Relaxed crystal structures

SrBi3O4Br3 (I4mm), relaxed in rev-vdW-DF2:
{"group": "I4mm", "cell": {"a": 3.991, "c": 28.762}, "sites": [["Sr", "2a", 0, 0, 0], ["Bi", "2a", 0, 0, 0.2679], ["Bi", "2a", 0, 0, 0.4148], ["Bi", "2a", 0, 0, 0.6814], ["O", "4b", 0, 0.5, 0.227], ["O", "4b", 0, 0.5, 0.4488], ["Br", "2a", 0, 0, 0.1338], ["Br", "2a", 0, 0, 0.5538], ["Br", "2a", 0, 0, 0.8272]]}

SrBi2O6 (P-31m), relaxed in rev-vdW-DF2:
{"group": "P-31m", "cell": {"a": 5.624, "c": 5.334}, "sites": [["Sr", "1a", 0, 0, 0], ["Bi", "2d", "1/3", "2/3", 0.5], ["O", "6k", 0.3699, 0, 0.2783]]}

Ba2BiInO6 (Fm-3m), relaxed in rev-vdW-DF2:
{"group": "Fm-3m", "cell": {"a": 8.503}, "sites": [["Ba", "8c", 0.25, 0.25, 0.25], ["In", "4b", 0.5, 0.5, 0.5], ["Bi", "4a", 0, 0, 0], ["O", "24e", 0.2479, 0, 0]]}

Sr2BiInO6 (R-3), relaxed in rev-vdW-DF2:
{"group": "R-3", "cell": {"a": 5.952, "c": 14.16}, "sites": [["Sr", "6c", 0, 0, 0.2487], ["In", "3b", 0, 0, 0.5], ["Bi", "3a", 0, 0, 0], ["O", "18f", 0.4205, 0.0064, 0.2494]]}

YBi2O4Br (P4/mmm), relaxed in rev-vdW-DF2:
{"group": "P4/mmm", "cell": {"a": 3.893, "c": 9.197}, "sites": [["Y", "1a", 0, 0, 0], ["Bi", "2h", 0.5, 0.5, 0.271], ["O", "4i", 0, 0.5, 0.1493], ["Br", "1b", 0, 0, 0.5]]}

CsBiOBr2 (P4/mmm), relaxed in rev-vdW-DF2:
{"group": "P4/mmm", "cell": {"a": 5.982, "c": 4.397}, "sites": [["Cs", "1d", 0.5, 0.5, 0.5], ["Bi", "1a", 0, 0, 0], ["O", "1b", 0, 0, 0.5], ["Br", "2f", 0, 0.5, 0]]}

KBiO2 (C2/c), relaxed in rev-vdW-DF2:
{"group": "C2/c", "cell": {"a": 7.795, "b": 7.827, "c": 6.042, "beta": 124.81}, "sites": [["K", "4e", 0, 0.6294, 0.25], ["Bi", "4e", 0, 0.1063, 0.25], ["O", "8f", 0.1936, 0.9303, 0.2228]]}

KLiBi2O4 (C2), relaxed in rev-vdW-DF2:
{"group": "C2", "cell": {"a": 7.232, "b": 8.443, "c": 5.84, "beta": 128.07}, "sites": [["K", "2a", 0, 0.615, 0], ["Li", "2b", 0, 0.4096, 0.5], ["Bi", "2a", 0, 0.0593, 0], ["Bi", "2b", 0, 0.8465, 0.5], ["O", "4c", 0.2248, 0.8957, 1.0045], ["O", "4c", 0.7709, -0.0046, 0.5151]]}

LiBiO3 (R3c), relaxed in rev-vdW-DF2:
{"group": "R3c", "cell": {"a": 5.352, "c": 14.317}, "sites": [["Li", "6a", 0, 0, 0.29], ["Bi", "6a", 0, 0, 0.0024], ["O", "18b", 0.0268, 0.3657, 0.0678]]}

Sr2BiAlO6 (R-3), relaxed in rev-vdW-DF2:
{"group": "R-3", "cell": {"a": 5.683, "c": 13.675}, "sites": [["Sr", "6c", 0, 0, 0.2517], ["Al", "3b", 0, 0, 0.5], ["Bi", "3a", 0, 0, 0], ["O", "18f", 0.4356, 0.9837, 0.2468]]}

Sr2BiAlO6 (Fm-3m), relaxed in r2SCAN:
{"group": "Fm-3m", "cell": {"a": 7.945}, "sites": [["Sr", "8c", 0.25, 0.25, 0.25], ["Al", "4b", 0.5, 0.5, 0.5], ["Bi", "4a", 0, 0, 0], ["O", "24e", 0.2601, 0, 0]]}
